Relaxed structures from a DFT study of these cases:
- tricarbonyl(trimethylenemethane)ruthenium adsorbed on a full inhibitor layer of trichloro(propyl)silane (bound by Si(nPr)Cl3 → SiC3H7Cl2* + Cl*; 2.0 per nm²) on bare Cu(111)
- the reaction Ru(tmm)(CO)3 → Ru(tmm)(CO)2* + CO* (Ru(tmm)(CO)3 = tricarbonyl(trimethylenemethane)ruthenium) at a full inhibitor layer of trichloro(propyl)silane (bound by Si(nPr)Cl3 → SiC3H7Cl2* + Cl*; 2.0 per nm²) on bare Cu(111)
- tricarbonyl(trimethylenemethane)ruthenium adsorbed on a full inhibitor layer of trichloro(propyl)silane (bound by Si(nPr)Cl3 → SiC3H7Cl2* + Cl*; 2.0 per nm²), less one molecule per cell, on bare Cu(111)
- the reaction Ru(tmm)(CO)3 → Ru(tmm)(CO)2* + CO* (Ru(tmm)(CO)3 = tricarbonyl(trimethylenemethane)ruthenium) at a full inhibitor layer of trichloro(propyl)silane (bound by Si(nPr)Cl3 → SiC3H7Cl2* + Cl*; 2.0 per nm²), less one molecule per cell, on bare Cu(111)

They can include metastable forms and reference structures, such as a clean host or a free molecule. Learned potentials proposed many of the starting structures, and made any amorphous part.

A slab (C13Cl6Cu108H20O3RuSi2), relaxed in r2SCAN+rVV10 with the first 54 atoms held:
153
Lattice="13.0813 0 0 -6.5407 11.3288 0 0 0 25" pbc="T T F"
Cu 2.907 0 6
Cu 7.267 0 6
Cu 11.628 0 6
Cu 0.727 1.259 6
Cu 5.087 1.259 6
Cu 9.448 1.259 6
Cu -1.454 2.518 6
Cu 2.907 2.518 6
Cu 7.267 2.518 6
Cu 0.727 3.776 6
Cu 5.087 3.776 6
Cu 9.448 3.776 6
Cu -1.454 5.035 6
Cu 2.907 5.035 6
Cu 7.267 5.035 6
Cu -3.634 6.294 6
Cu 0.727 6.294 6
Cu 5.087 6.294 6
Cu -1.454 7.553 6
Cu 2.907 7.553 6
Cu 7.267 7.553 6
Cu -3.634 8.811 6
Cu 0.727 8.811 6
Cu 5.087 8.811 6
Cu -5.814 10.07 6
Cu -1.453 10.07 6
Cu 2.907 10.07 6
Cu 1.454 0 8.056
Cu 5.814 0 8.056
Cu 10.174 0 8.056
Cu -0.727 1.259 8.056
Cu 3.634 1.259 8.056
Cu 7.994 1.259 8.056
Cu 1.454 2.518 8.056
Cu 5.814 2.518 8.056
Cu 10.174 2.518 8.056
Cu -0.727 3.776 8.056
Cu 3.634 3.776 8.056
Cu 7.994 3.776 8.056
Cu -2.907 5.035 8.056
Cu 1.454 5.035 8.056
Cu 5.814 5.035 8.056
Cu -0.727 6.294 8.056
Cu 3.634 6.294 8.056
Cu 7.994 6.294 8.056
Cu -2.907 7.553 8.056
Cu 1.454 7.553 8.056
Cu 5.814 7.553 8.056
Cu -5.087 8.811 8.056
Cu -0.727 8.811 8.056
Cu 3.634 8.811 8.056
Cu -2.907 10.07 8.056
Cu 1.454 10.07 8.056
Cu 5.814 10.07 8.056
Cu 2.175 1.239 10.1
Cu 10.904 1.25 10.085
Cu 6.534 1.27 10.116
Cu -0.002 2.498 10.122
Cu 4.362 2.479 10.105
Cu 8.706 2.486 10.114
Cu 6.532 3.75 10.102
Cu 2.169 3.767 10.077
Cu 10.898 3.758 10.123
Cu -0.016 5.043 10.086
Cu 4.37 5.015 10.122
Cu 8.714 5.014 10.073
Cu -2.183 6.275 10.099
Cu 2.162 6.275 10.091
Cu 6.533 6.264 10.102
Cu 0.001 7.55 10.148
Cu 4.367 7.54 10.106
Cu 8.686 7.537 10.082
Cu -2.186 8.81 10.086
Cu 2.16 8.802 10.101
Cu 6.536 8.816 10.116
Cu 4.356 10.048 10.133
Cu -4.369 10.072 10.094
Cu -0.014 10.058 10.074
Cu 2.201 11.326 10.068
Cu 6.534 11.317 10.118
Cu 4.358 0.009 10.157
Cu 7.333 0.012 12.035
Cu 9.461 1.219 12.128
Cu 2.885 2.526 12.078
Cu 5.048 3.711 12.136
Cu 0.725 3.799 12.12
Cu 9.422 3.78 12.12
Cu 2.905 5.02 12.099
Cu 7.271 5.026 12.117
Cu 9.408 6.288 12.083
Cu -1.505 7.511 12.105
Cu 2.89 7.535 12.086
Cu -3.676 8.769 12.057
Cu 2.858 10.027 12.148
Cu -1.485 10.064 12.145
Cu 5.079 11.294 12.126
Cu 0.733 1.282 12.155
Cu -1.436 2.526 12.153
Cu 7.306 2.511 12.205
Cu -1.479 5.025 12.18
Cu 0.731 6.293 12.181
Cu 5.073 6.26 12.185
Cu 7.222 7.525 12.169
Cu 0.71 8.844 12.214
Cu 5.059 8.784 12.207
Cu 7.263 10.029 12.167
Cu -3.593 11.321 12.176
Cu 5.128 1.233 12.351
Cl 1.486 0.037 14.029
Cl 10.9 1.287 14.013
C 5.466 2.689 14.05
C 7.799 3.531 14.018
C -0.954 8.958 14.006
H 7.381 4.542 14.132
H 5.121 3.729 14.16
Si 0.281 4.512 14.227
C 6.86 2.492 14.344
Si 6.271 7.727 14.265
O -1.537 7.988 14.345
Ru -0.072 10.627 14.279
H 4.783 1.998 14.54
H 8.789 3.44 14.459
H 2.696 2.602 14.725
Cl 4.895 9.301 14.742
Cl -1.738 4.833 14.84
Cl 1.201 6.386 14.759
H -3.882 6.811 14.802
C 7.312 1.283 15.04
H 8.397 1.229 15.085
Cl 5.163 6.084 15.06
H -5.029 8.965 15.364
C 1.259 9.928 15.433
H 0.392 2.451 15.541
H 2.932 4.176 15.47
C -1.442 10.947 15.535
C 2.426 3.213 15.598
C 0.915 3.412 15.602
C 7.579 8.001 15.583
C 8.638 6.916 15.741
H 8.16 5.948 15.93
H 6.917 1.308 16.058
O 1.975 9.489 16.212
O -2.269 11.01 16.328
H 0.593 3.898 16.531
H 7.02 8.13 16.518
H -2.997 8.206 16.707
H 4.001 2.411 16.868
C 2.918 2.547 16.876
C -3.484 7.244 16.879
H 2.458 1.566 17.008
H -2.705 6.487 16.978
H 2.667 3.16 17.745
H -4.021 7.308 17.828

A slab (C13Cl6Cu108H20O3RuSi2), relaxed in r2SCAN+rVV10 with the first 54 atoms held:
153
Lattice="13.0813 0 0 -6.5407 11.3288 0 0 0 25" pbc="T T F"
Cu 2.907 0 6
Cu 7.267 0 6
Cu 11.628 0 6
Cu 0.727 1.259 6
Cu 5.087 1.259 6
Cu 9.448 1.259 6
Cu -1.454 2.518 6
Cu 2.907 2.518 6
Cu 7.267 2.518 6
Cu 0.727 3.776 6
Cu 5.087 3.776 6
Cu 9.448 3.776 6
Cu -1.454 5.035 6
Cu 2.907 5.035 6
Cu 7.267 5.035 6
Cu -3.634 6.294 6
Cu 0.727 6.294 6
Cu 5.087 6.294 6
Cu -1.454 7.553 6
Cu 2.907 7.553 6
Cu 7.267 7.553 6
Cu -3.634 8.811 6
Cu 0.727 8.811 6
Cu 5.087 8.811 6
Cu -5.814 10.07 6
Cu -1.453 10.07 6
Cu 2.907 10.07 6
Cu 1.454 0 8.056
Cu 5.814 0 8.056
Cu 10.174 0 8.056
Cu -0.727 1.259 8.056
Cu 3.634 1.259 8.056
Cu 7.994 1.259 8.056
Cu 1.454 2.518 8.056
Cu 5.814 2.518 8.056
Cu 10.174 2.518 8.056
Cu -0.727 3.776 8.056
Cu 3.634 3.776 8.056
Cu 7.994 3.776 8.056
Cu -2.907 5.035 8.056
Cu 1.454 5.035 8.056
Cu 5.814 5.035 8.056
Cu -0.727 6.294 8.056
Cu 3.634 6.294 8.056
Cu 7.994 6.294 8.056
Cu -2.907 7.553 8.056
Cu 1.454 7.553 8.056
Cu 5.814 7.553 8.056
Cu -5.087 8.811 8.056
Cu -0.727 8.811 8.056
Cu 3.634 8.811 8.056
Cu -2.907 10.07 8.056
Cu 1.454 10.07 8.056
Cu 5.814 10.07 8.056
Cu 10.891 1.25 10.096
Cu 2.176 1.252 10.076
Cu -0.02 2.523 10.102
Cu 4.366 2.486 10.098
Cu 8.705 2.486 10.117
Cu 6.543 3.743 10.104
Cu 2.158 3.774 10.08
Cu 10.895 3.764 10.133
Cu -0.01 5.038 10.085
Cu 4.358 5.018 10.078
Cu 8.712 5.02 10.066
Cu -2.172 6.285 10.107
Cu 2.164 6.274 10.097
Cu 6.547 6.271 10.106
Cu -0.015 7.53 10.116
Cu 4.371 7.541 10.084
Cu 8.703 7.563 10.104
Cu -2.187 8.807 10.094
Cu 2.18 8.796 10.068
Cu 6.535 8.814 10.071
Cu -4.373 10.05 10.132
Cu -0.009 10.082 10.116
Cu 4.374 10.058 10.11
Cu -2.172 11.319 10.122
Cu 2.162 11.326 10.122
Cu 6.53 11.309 10.116
Cu 6.546 1.267 10.178
Cu 9.42 6.286 12.043
Cu 2.867 0.018 12.094
Cu 0.734 1.267 12.08
Cu 2.866 2.543 12.086
Cu 5.044 3.768 12.097
Cu 9.418 3.755 12.096
Cu 2.918 5.015 12.115
Cu 7.237 5.009 12.142
Cu 5.07 6.249 12.115
Cu -1.441 7.519 12.147
Cu 2.919 7.519 12.09
Cu 7.218 7.545 12.146
Cu 0.76 8.789 12.066
Cu 2.911 10.009 12.075
Cu -1.443 10.057 12.139
Cu 5.09 11.277 12.141
Cu 9.436 1.208 12.155
Cu 5.062 1.274 12.224
Cu -1.437 2.514 12.16
Cu 0.714 3.799 12.158
Cu -1.464 5.022 12.186
Cu 0.745 6.277 12.188
Cu -3.666 8.786 12.168
Cu 5.093 8.759 12.162
Cu 7.255 10.052 12.208
Cu 7.257 2.524 12.327
Cu 0.74 11.318 12.269
C 8.032 3.908 13.875
Cl 10.98 1.214 14.022
H 7.763 4.97 14.037
Cl -2.182 8.726 14.023
C 4.466 0.75 14.148
H 9.114 3.863 14.084
Si 0.187 4.735 14.226
Si 6.433 8.446 14.221
C 0.766 10.807 14.413
O 3.362 0.492 14.453
Ru 6.312 1.139 14.625
H 5.348 3.921 14.6
H 2.702 2.991 14.756
Cl 1.099 6.578 14.821
O 1.338 9.869 14.788
C 7.345 3.137 14.931
Cl -1.824 5.095 14.887
Cl -5.81 10.297 14.852
H 8.256 6.999 14.979
Cl 4.456 8.572 14.988
C 5.96 3.281 15.237
H 6.668 6.261 15.209
H 0.295 2.574 15.348
H 9.036 1.88 15.419
C 7.242 7.185 15.358
C 0.773 3.54 15.551
C 8.021 2.142 15.69
C 2.282 3.375 15.695
H 2.747 4.353 15.86
H 5.656 3.256 16.277
C 5.83 0.563 16.357
H 0.344 3.917 16.488
H 2.198 1.443 16.679
H 7.793 2.059 16.746
C 2.625 2.435 16.844
C 7.297 7.521 16.848
H 3.703 2.317 16.959
H 7.888 8.428 16.996
H 6.289 7.739 17.214
H 8.922 6.158 17.303
O 5.535 0.16 17.385
H 7.317 5.457 17.519
C 7.906 6.37 17.643
H 2.229 2.819 17.788
H 7.949 6.601 18.709

A slab (C13Cl6Cu108H20O3RuSi2), relaxed in r2SCAN+rVV10 with the first 54 atoms held:
153
Lattice="13.0813 0 0 -6.5407 11.3288 0 0 0 25" pbc="T T F"
Cu 2.907 0 6
Cu 7.267 0 6
Cu 11.628 0 6
Cu 0.727 1.259 6
Cu 5.087 1.259 6
Cu 9.448 1.259 6
Cu -1.454 2.518 6
Cu 2.907 2.518 6
Cu 7.267 2.518 6
Cu 0.727 3.776 6
Cu 5.087 3.776 6
Cu 9.448 3.776 6
Cu -1.454 5.035 6
Cu 2.907 5.035 6
Cu 7.267 5.035 6
Cu -3.634 6.294 6
Cu 0.727 6.294 6
Cu 5.087 6.294 6
Cu -1.454 7.553 6
Cu 2.907 7.553 6
Cu 7.267 7.553 6
Cu -3.634 8.811 6
Cu 0.727 8.811 6
Cu 5.087 8.811 6
Cu -5.814 10.07 6
Cu -1.453 10.07 6
Cu 2.907 10.07 6
Cu 1.454 0 8.056
Cu 5.814 0 8.056
Cu 10.174 0 8.056
Cu -0.727 1.259 8.056
Cu 3.634 1.259 8.056
Cu 7.994 1.259 8.056
Cu 1.454 2.518 8.056
Cu 5.814 2.518 8.056
Cu 10.174 2.518 8.056
Cu -0.727 3.776 8.056
Cu 3.634 3.776 8.056
Cu 7.994 3.776 8.056
Cu -2.907 5.035 8.056
Cu 1.454 5.035 8.056
Cu 5.814 5.035 8.056
Cu -0.727 6.294 8.056
Cu 3.634 6.294 8.056
Cu 7.994 6.294 8.056
Cu -2.907 7.553 8.056
Cu 1.454 7.553 8.056
Cu 5.814 7.553 8.056
Cu -5.087 8.811 8.056
Cu -0.727 8.811 8.056
Cu 3.634 8.811 8.056
Cu -2.907 10.07 8.056
Cu 1.454 10.07 8.056
Cu 5.814 10.07 8.056
Cu 2.179 1.246 10.039
Cu 10.892 1.248 10.101
Cu 6.555 1.265 10.133
Cu -0.004 2.518 10.138
Cu 4.338 2.494 10.084
Cu 8.714 2.489 10.114
Cu 6.544 3.742 10.106
Cu 2.154 3.758 10.108
Cu 10.904 3.758 10.119
Cu -0.014 5.035 10.092
Cu 4.358 5.024 10.083
Cu 8.703 5.02 10.085
Cu -2.183 6.286 10.107
Cu 2.158 6.271 10.097
Cu 6.543 6.261 10.1
Cu -0.026 7.526 10.109
Cu 4.369 7.534 10.084
Cu 8.703 7.563 10.108
Cu -2.187 8.824 10.115
Cu 2.174 8.796 10.07
Cu 6.539 8.807 10.094
Cu -4.374 10.065 10.149
Cu -0.028 10.06 10.104
Cu 4.384 10.058 10.109
Cu -2.191 11.306 10.12
Cu 2.176 11.317 10.097
Cu 6.538 11.324 10.139
Cu 0.746 1.28 12.146
Cu 5.08 1.28 12.11
Cu 2.888 2.557 12.149
Cu 5.051 3.764 12.085
Cu 9.449 3.776 12.079
Cu 2.917 5.026 12.122
Cu 5.079 6.244 12.133
Cu 9.41 6.279 12.073
Cu -1.459 7.545 12.128
Cu 2.916 7.515 12.089
Cu 0.749 8.779 12.06
Cu 2.928 9.998 12.069
Cu 0.771 11.26 12.135
Cu 2.911 0.034 12.154
Cu 9.421 1.212 12.164
Cu -1.443 2.507 12.174
Cu 0.7 3.834 12.217
Cu -1.472 5.031 12.18
Cu 7.249 4.995 12.166
Cu 0.737 6.289 12.186
Cu 7.218 7.509 12.156
Cu -3.674 8.809 12.158
Cu 5.082 8.757 12.153
Cu 7.248 10.051 12.208
Cu 5.09 11.286 12.161
Cu 7.299 2.536 12.296
Cu -1.432 10.131 12.285
C 2.218 1.342 13.544
Cl 10.885 1.222 14.042
Cl -2.31 8.614 14.017
C 7.764 3.634 14.067
H 7.476 4.701 14.129
Si 0.115 4.917 14.241
Ru 6.409 0.888 14.282
H 5.037 3.566 14.331
H 8.828 3.562 14.312
Si 6.537 8.073 14.279
C 1.054 10.755 14.442
O 2.198 1.298 14.713
Cl 0.764 6.919 14.718
Cl -1.954 5.031 14.828
Cl 7.154 10.064 14.765
Cl 4.492 8.138 14.874
O 1.762 9.944 14.871
C 5.544 2.877 15.006
C 6.96 2.87 15.037
H 2.886 3.777 15.081
H 8.266 6.586 15.176
C 5.156 0.134 15.423
H 0.575 2.936 15.618
C 7.398 7.076 15.635
C 0.835 3.995 15.71
H 6.02 5.4 15.665
H 8.623 1.738 15.834
C 7.548 1.872 15.868
H 4.992 2.647 15.908
C 2.334 4.177 15.937
H 2.572 5.244 15.984
O -2.138 11.03 16.175
H 7.808 7.808 16.34
C 6.533 6.058 16.376
H 0.277 4.386 16.57
H 7.079 1.642 16.817
H 8.166 4.704 16.847
H 5.737 6.582 16.911
H 2.664 2.415 17.165
C 2.789 3.498 17.224
H 3.838 3.715 17.438
C 7.354 5.229 17.356
H 6.736 4.484 17.861
H 2.203 3.858 18.074
H 7.804 5.869 18.119

A slab (C13Cl6Cu108H20O3RuSi2), relaxed in r2SCAN+rVV10 with the first 54 atoms held:
153
Lattice="13.0813 0 0 -6.5407 11.3288 0 0 0 25" pbc="T T F"
Cu 2.907 0 6
Cu 7.267 0 6
Cu 11.628 0 6
Cu 0.727 1.259 6
Cu 5.087 1.259 6
Cu 9.448 1.259 6
Cu -1.454 2.518 6
Cu 2.907 2.518 6
Cu 7.267 2.518 6
Cu 0.727 3.776 6
Cu 5.087 3.776 6
Cu 9.448 3.776 6
Cu -1.454 5.035 6
Cu 2.907 5.035 6
Cu 7.267 5.035 6
Cu -3.634 6.294 6
Cu 0.727 6.294 6
Cu 5.087 6.294 6
Cu -1.454 7.553 6
Cu 2.907 7.553 6
Cu 7.267 7.553 6
Cu -3.634 8.811 6
Cu 0.727 8.811 6
Cu 5.087 8.811 6
Cu -5.814 10.07 6
Cu -1.453 10.07 6
Cu 2.907 10.07 6
Cu 1.454 0 8.056
Cu 5.814 0 8.056
Cu 10.174 0 8.056
Cu -0.727 1.259 8.056
Cu 3.634 1.259 8.056
Cu 7.994 1.259 8.056
Cu 1.454 2.518 8.056
Cu 5.814 2.518 8.056
Cu 10.174 2.518 8.056
Cu -0.727 3.776 8.056
Cu 3.634 3.776 8.056
Cu 7.994 3.776 8.056
Cu -2.907 5.035 8.056
Cu 1.454 5.035 8.056
Cu 5.814 5.035 8.056
Cu -0.727 6.294 8.056
Cu 3.634 6.294 8.056
Cu 7.994 6.294 8.056
Cu -2.907 7.553 8.056
Cu 1.454 7.553 8.056
Cu 5.814 7.553 8.056
Cu -5.087 8.811 8.056
Cu -0.727 8.811 8.056
Cu 3.634 8.811 8.056
Cu -2.907 10.07 8.056
Cu 1.454 10.07 8.056
Cu 5.814 10.07 8.056
Cu 2.148 1.245 10.107
Cu 6.529 1.241 10.126
Cu 10.871 1.246 10.12
Cu -0.01 2.503 10.117
Cu 4.365 2.487 10.106
Cu 8.713 2.501 10.084
Cu 2.167 3.764 10.075
Cu 6.535 3.761 10.075
Cu 10.91 3.758 10.115
Cu -0.017 5.032 10.083
Cu 4.366 5.026 10.108
Cu 8.712 5.028 10.066
Cu -2.18 6.287 10.119
Cu 2.159 6.275 10.099
Cu 6.525 6.285 10.074
Cu -0.021 7.525 10.118
Cu 4.367 7.539 10.099
Cu 8.7 7.559 10.12
Cu -2.188 8.811 10.101
Cu 2.173 8.8 10.066
Cu 6.535 8.822 10.091
Cu -4.348 10.049 10.078
Cu -0.018 10.069 10.112
Cu 4.372 10.06 10.123
Cu 2.167 11.319 10.104
Cu 6.535 11.324 10.12
Cu -2.187 11.327 10.166
Cu 2.905 2.527 12.098
Cu 7.26 2.559 12.114
Cu 0.73 3.816 12.119
Cu 5.093 3.757 12.119
Cu 9.422 3.779 12.079
Cu 2.928 5.005 12.095
Cu 7.265 5.03 12.078
Cu 9.415 6.246 12.098
Cu 2.908 7.539 12.08
Cu 0.75 8.778 12.067
Cu 2.902 10.031 12.089
Cu 7.291 10.026 12.138
Cu 2.883 0.029 12.151
Cu 0.73 1.287 12.202
Cu 9.355 1.255 12.192
Cu 11.574 2.532 12.15
Cu -1.461 5.019 12.192
Cu 0.744 6.276 12.199
Cu 5.085 6.274 12.192
Cu -1.453 7.506 12.154
Cu 7.22 7.525 12.153
Cu -3.655 8.746 12.176
Cu 5.094 8.78 12.205
Cu -1.464 10.068 12.171
Cu 0.729 11.266 12.188
Cu 5.038 11.278 12.155
Cu 5.104 1.27 12.291
C -4.769 10.804 13.647
Cl 12.132 1.254 14.017
Cl -2.096 8.735 14.037
Si 0.365 4.726 14.229
Si 6.033 7.489 14.217
Ru 6.938 1.335 14.365
H 9.632 2.566 14.549
C 0.761 10.813 14.504
C 5.052 1.324 14.606
H 7.714 4.149 14.606
Cl 1.048 6.691 14.735
Cl 4.711 5.894 14.824
O -4.819 10.777 14.804
H 8.094 6.412 14.924
O 1.061 9.779 14.929
Cl -1.598 4.797 15.03
Cl 4.993 9.143 15.03
O 4.018 1.373 15.125
C 9.035 1.877 15.135
H 1.24 2.604 15.103
H 2.434 3.884 15.086
C 7.183 3.44 15.231
H 8.171 8.142 15.154
C 7.533 7.267 15.325
C 1.398 3.654 15.372
H 9.566 1.017 15.527
H 6.275 3.802 15.696
C 7.924 2.4 15.864
C 7.141 1.438 16.565
C 7.277 7.082 16.82
C 1.195 3.864 16.871
H 7.626 0.564 16.983
H 6.608 6.232 16.979
H 6.227 1.756 17.052
H 0.178 3.566 17.143
H 1.285 4.927 17.115
H 9.091 5.961 17.21
H 6.761 7.963 17.214
H 3.227 3.376 17.448
H -3.817 7.7 17.434
H 2.132 1.995 17.453
C 8.584 6.858 17.574
C 2.207 3.06 17.682
H 8.408 6.736 18.644
H 2.049 3.194 18.754

A slab (C6Cl6Cu108H14Si2), relaxed in r2SCAN+rVV10 with the first 54 atoms held:
136
Lattice="13.0813 0 0 -6.5407 11.3288 0 0 0 25" pbc="T T F"
Cu 2.907 0 6
Cu 7.267 0 6
Cu 11.628 0 6
Cu 0.727 1.259 6
Cu 5.087 1.259 6
Cu 9.448 1.259 6
Cu -1.454 2.518 6
Cu 2.907 2.518 6
Cu 7.267 2.518 6
Cu 0.727 3.776 6
Cu 5.087 3.776 6
Cu 9.448 3.776 6
Cu -1.454 5.035 6
Cu 2.907 5.035 6
Cu 7.267 5.035 6
Cu -3.634 6.294 6
Cu 0.727 6.294 6
Cu 5.087 6.294 6
Cu -1.454 7.553 6
Cu 2.907 7.553 6
Cu 7.267 7.553 6
Cu -3.634 8.811 6
Cu 0.727 8.811 6
Cu 5.087 8.811 6
Cu -5.814 10.07 6
Cu -1.453 10.07 6
Cu 2.907 10.07 6
Cu 1.454 0 8.056
Cu 5.814 0 8.056
Cu 10.174 0 8.056
Cu -0.727 1.259 8.056
Cu 3.634 1.259 8.056
Cu 7.994 1.259 8.056
Cu 1.454 2.518 8.056
Cu 5.814 2.518 8.056
Cu 10.174 2.518 8.056
Cu -0.727 3.776 8.056
Cu 3.634 3.776 8.056
Cu 7.994 3.776 8.056
Cu -2.907 5.035 8.056
Cu 1.454 5.035 8.056
Cu 5.814 5.035 8.056
Cu -0.727 6.294 8.056
Cu 3.634 6.294 8.056
Cu 7.994 6.294 8.056
Cu -2.907 7.553 8.056
Cu 1.454 7.553 8.056
Cu 5.814 7.553 8.056
Cu -5.087 8.811 8.056
Cu -0.727 8.811 8.056
Cu 3.634 8.811 8.056
Cu -2.907 10.07 8.056
Cu 1.454 10.07 8.056
Cu 5.814 10.07 8.056
Cu 2.151 1.246 10.111
Cu 6.534 1.249 10.091
Cu 10.899 1.247 10.1
Cu -0.008 2.513 10.126
Cu 4.351 2.502 10.078
Cu 8.716 2.505 10.086
Cu -2.172 3.761 10.135
Cu 2.17 3.761 10.081
Cu 6.535 3.761 10.091
Cu -0.018 5.032 10.085
Cu 4.365 5.032 10.107
Cu 8.717 5.027 10.079
Cu -2.178 6.286 10.123
Cu 2.163 6.274 10.094
Cu 6.535 6.273 10.075
Cu -0.015 7.531 10.129
Cu 4.368 7.536 10.112
Cu 8.706 7.554 10.119
Cu -2.188 8.804 10.106
Cu 2.172 8.795 10.077
Cu 6.524 8.802 10.088
Cu -4.358 10.051 10.107
Cu -0.025 10.06 10.106
Cu 4.373 10.053 10.139
Cu -2.181 11.307 10.108
Cu 2.176 11.313 10.082
Cu 6.527 11.327 10.102
Cu 2.898 0.01 12.115
Cu 9.396 1.246 12.103
Cu 5.085 1.259 12.126
Cu 2.914 2.509 12.116
Cu 7.254 2.499 12.135
Cu 5.088 3.736 12.117
Cu 0.743 3.825 12.129
Cu 9.413 3.755 12.118
Cu 2.929 5.009 12.101
Cu 7.267 4.996 12.112
Cu 9.411 6.249 12.102
Cu 2.899 7.542 12.091
Cu 7.224 7.514 12.145
Cu 0.744 8.817 12.1
Cu 7.274 10.044 12.088
Cu 2.874 10.056 12.114
Cu 0.721 11.326 12.13
Cu 0.761 1.255 12.18
Cu 11.592 2.524 12.174
Cu -1.467 5.024 12.207
Cu 0.736 6.283 12.183
Cu 5.094 6.262 12.186
Cu -1.466 7.525 12.158
Cu -3.682 8.793 12.181
Cu 5.075 8.778 12.222
Cu -1.443 10.101 12.186
Cu 5.048 11.278 12.154
Cl 12.273 1.182 14.011
Cl -2.147 8.798 14.022
Si 0.449 4.834 14.226
Si 6.179 7.353 14.233
Cl 1.107 6.802 14.78
Cl 4.999 5.697 14.907
Cl 5.002 8.993 14.907
Cl -1.54 4.851 14.97
H 1.274 2.705 15.091
H 2.498 3.961 15.116
H 8.256 6.453 15.094
H 8.273 8.203 15.102
C 1.453 3.746 15.38
C 7.664 7.334 15.379
C 1.224 3.939 16.878
C 7.387 7.335 16.883
H 0.186 3.694 17.121
H 1.368 4.991 17.142
H 6.78 6.464 17.147
H 6.798 8.218 17.146
H 9.29 6.447 17.432
H 2.016 2.007 17.477
H 3.21 3.307 17.478
H -3.792 8.21 17.453
C 2.168 3.066 17.699
C 8.689 7.325 17.679
H 2.008 3.211 18.769
H 8.496 7.313 18.753
